Relaxed structures: Pnma SrZrO3(010) on C2/m Ga2O3(100)

1 cell of SrZrO3(010) on 2 of Ga2O3(100), with [001] along [001]; the film is strained by +4.3% and +0.4% in the plane and −1.2% along its normal. The learned potential PET-MAD placed the film on the substrate, for up to three pairs of terminations. DFT then relaxed up to 6 Å on each side of the interface, with the rest of the substrate held and the rest of the film rigid, and the same atoms of each slab alone.

The strained slab of Pnma SrZrO3(010) alone (30 O, 10 Sr and 10 Zr atoms), relaxed in r2SCAN+rVV10:
50
Lattice="0 5.807 0 -6.0793 0 0 0 0 32" pbc="T T F"
O -1.522 1.411 6.839
O -4.562 1.507 6.836
Zr -6.005 0.077 7.074
Zr -2.966 2.841 7.074
O -1.444 4.322 7.276
O -4.481 4.401 7.275
Sr -5.935 2.98 8.856
Sr -2.9 5.75 8.855
O -0.01 0.416 9.001
O -3.055 2.495 8.999
O -1.291 4.184 10.712
O -4.333 4.535 10.699
Zr -3.038 2.921 11.042
Zr -6.075 5.802 11.046
O -1.637 1.287 11.358
O -4.675 1.623 11.359
Sr -3.223 0.051 13.043
Sr -0.187 2.869 13.042
O -2.869 3.351 13.043
O -5.882 5.365 13.043
O -1.674 1.261 14.75
O -4.715 1.653 14.76
Zr -6.037 0.007 15.07
Zr -2.995 2.911 15.07
O -1.279 4.167 15.38
O -4.319 4.558 15.39
O -0.112 0.456 17.097
O -3.121 2.47 17.097
Sr -5.803 2.95 17.097
Sr -2.769 5.769 17.098
O -1.277 4.166 18.814
O -4.319 4.557 18.805
Zr -6.036 0.006 19.125
Zr -2.997 2.911 19.124
O -1.673 1.262 19.444
O -4.713 1.653 19.434
Sr -3.236 0.046 21.116
Sr -0.198 2.873 21.112
O -2.853 3.36 21.136
O -5.888 5.366 21.136
O -1.739 1.214 22.875
O -4.778 1.703 22.874
Zr -2.945 2.924 23.21
Zr -5.987 5.802 23.21
O -1.223 4.11 23.49
O -4.264 4.614 23.495
Sr -2.653 0.115 24.993
Sr -5.691 2.805 24.987
O -0.183 0.447 25.164
O -3.219 2.473 25.164

The interface (32 Ga, 78 O, 10 Sr and 10 Zr atoms), relaxed in r2SCAN+rVV10:
130
Lattice="0 5.807 0 -6.0793 0 0 0 0 56" pbc="T T F"
O -4.562 1.219 6.787
O -1.522 1.219 6.787
O -4.56 4.522 6.806
O -1.52 4.522 6.806
Ga -3.042 5.777 7.064
Ga -0.002 5.777 7.064
Ga -4.56 2.866 7.665
Ga -1.52 2.866 7.665
O -3.04 2.854 8.727
O 0 2.854 8.727
O -3.04 5.8 8.955
O 0 5.8 8.955
Ga -4.559 5.769 9.969
Ga -1.52 5.769 9.969
Ga -3.042 2.958 10.675
Ga -0.002 2.958 10.675
O -4.561 4.153 10.81
O -1.522 4.153 10.81
O -4.561 1.573 10.88
O -1.521 1.573 10.88
O -3.04 2.749 12.699
O 0 2.749 12.699
O -3.04 0.141 12.787
O 0 0.141 12.787
Ga -4.559 1.353 12.867
Ga -1.52 1.353 12.867
Ga -3.04 4.341 13.675
Ga 0 4.341 13.675
O -4.559 4.299 14.713
O -1.52 4.299 14.713
O -4.559 1.485 14.797
O -1.52 1.485 14.797
Ga -3.04 1.442 15.836
Ga 0 1.442 15.836
Ga -4.559 4.431 16.644
Ga -1.52 4.431 16.644
O -3.04 5.643 16.724
O 0 5.643 16.724
O -3.04 3.035 16.812
O 0 3.035 16.812
O -4.559 4.206 18.64
O -1.52 4.206 18.64
O -4.559 1.599 18.728
O -1.52 1.599 18.728
Ga -3.04 2.811 18.808
Ga 0 2.811 18.808
Ga -4.559 5.799 19.616
Ga -1.52 5.799 19.616
O -3.04 2.943 20.738
O 0 2.943 20.738
O -3.04 5.756 20.655
O 0 5.756 20.655
Ga -4.559 2.9 21.777
Ga -1.52 2.9 21.777
Ga -3.04 0.081 22.585
Ga 0 0.081 22.585
O -4.559 1.293 22.665
O -1.52 1.293 22.665
O -4.559 4.492 22.753
O -1.52 4.492 22.753
O -6.066 5.668 24.572
O -3.053 5.664 24.576
O -6.065 3.066 24.656
O -3.053 3.087 24.677
Ga -1.509 4.266 24.745
Ga -4.569 4.288 24.76
Ga -6.011 1.459 25.534
Ga -3.104 1.463 25.512
O -1.524 1.414 26.437
O -4.549 1.414 26.637
O -4.592 4.414 26.718
O -1.492 4.404 26.677
Ga -3.027 4.409 27.665
Ga -0.021 4.386 27.799
Ga -1.542 1.516 28.252
O -0.031 2.712 28.611
O -3.014 2.784 28.599
O -2.972 0.163 28.718
O -0.062 0.189 28.756
Ga -4.53 1.467 28.791
O -4.428 1.595 30.737
Sr -3.773 4.101 30.942
O -1.39 3.667 30.982
Sr -0.849 1.267 31.133
O -2.451 0.003 32.587
O -5.459 5.345 32.567
Zr -1.083 4.126 32.848
Zr -4.146 1.213 32.861
O -5.926 2.422 33.187
O -2.931 2.873 33.172
O -4.06 0.781 34.885
Sr -1.387 1.255 34.946
Sr -4.413 4.075 34.917
O -1.03 4.571 34.928
O -5.912 2.47 36.605
O -2.873 2.862 36.614
Zr -4.196 1.216 36.925
Zr -1.153 4.12 36.925
O -5.516 5.376 37.234
O -2.478 5.767 37.244
Sr -0.927 1.171 38.952
O -4.35 1.665 38.952
O -1.279 3.679 38.951
Sr -3.962 4.159 38.951
O -5.514 5.375 40.669
O -2.477 5.766 40.66
Zr -4.194 1.215 40.979
Zr -1.155 4.12 40.978
O -5.91 2.471 41.298
O -2.872 2.863 41.289
O -4.041 0.767 43.006
Sr -1.381 1.26 43.006
Sr -4.424 4.078 43.004
O -1.027 4.56 43.005
O -5.912 2.47 44.713
O -2.873 2.862 44.722
Zr -4.242 1.204 45.009
Zr -1.203 4.134 45.011
O -5.52 5.376 45.333
O -2.482 5.762 45.349
O -4.277 1.618 47.052
O -1.217 3.712 47.052
Sr -1.042 1.158 47.196
Sr -4.083 4.181 47.19
O -5.686 5.523 48.776
O -2.646 5.613 48.775
Zr -4.162 1.282 48.978
Zr -1.121 4.05 48.979
O -5.774 2.609 49.217
O -2.735 2.719 49.206

The strained slab of Pnma SrZrO3(010) alone (30 O, 10 Sr and 10 Zr atoms), relaxed in r2SCAN+rVV10:
50
Lattice="0 5.807 0 -6.0793 0 0 0 0 32" pbc="T T F"
O -4.409 1.692 6.837
O -1.369 3.722 6.837
Sr -0.801 1.364 7.018
Sr -3.841 4.051 7.019
O -2.406 0.058 8.509
O -5.445 5.355 8.511
Zr -4.131 1.242 8.791
Zr -1.091 4.172 8.791
O -5.963 2.464 9.124
O -2.923 2.95 9.124
O -4.049 0.809 10.857
Sr -1.385 1.299 10.89
Sr -4.423 4.116 10.891
O -1.015 4.605 10.857
O -5.905 2.509 12.555
O -2.866 2.901 12.564
Zr -4.189 1.255 12.875
Zr -1.147 4.159 12.875
O -5.509 5.415 13.184
O -2.471 5.806 13.194
Sr -0.921 1.21 14.902
O -4.343 1.704 14.901
O -1.273 3.718 14.901
Sr -3.955 4.198 14.901
O -5.508 5.414 16.619
O -2.471 5.805 16.609
Zr -4.188 1.254 16.929
Zr -1.148 4.159 16.928
O -5.904 2.51 17.248
O -2.865 2.901 17.239
O -4.034 0.805 18.956
Sr -1.374 1.299 18.956
Sr -4.418 4.117 18.954
O -1.02 4.599 18.955
O -5.905 2.509 20.663
O -2.866 2.901 20.672
Zr -4.235 1.242 20.959
Zr -1.196 4.173 20.961
O -5.513 5.414 21.283
O -2.475 5.801 21.299
O -4.27 1.657 23.002
O -1.21 3.751 23.002
Sr -1.036 1.197 23.146
Sr -4.077 4.22 23.14
O -5.679 5.562 24.726
O -2.639 5.652 24.724
Zr -4.156 1.321 24.928
Zr -1.114 4.089 24.928
O -5.768 2.647 25.166
O -2.728 2.758 25.156
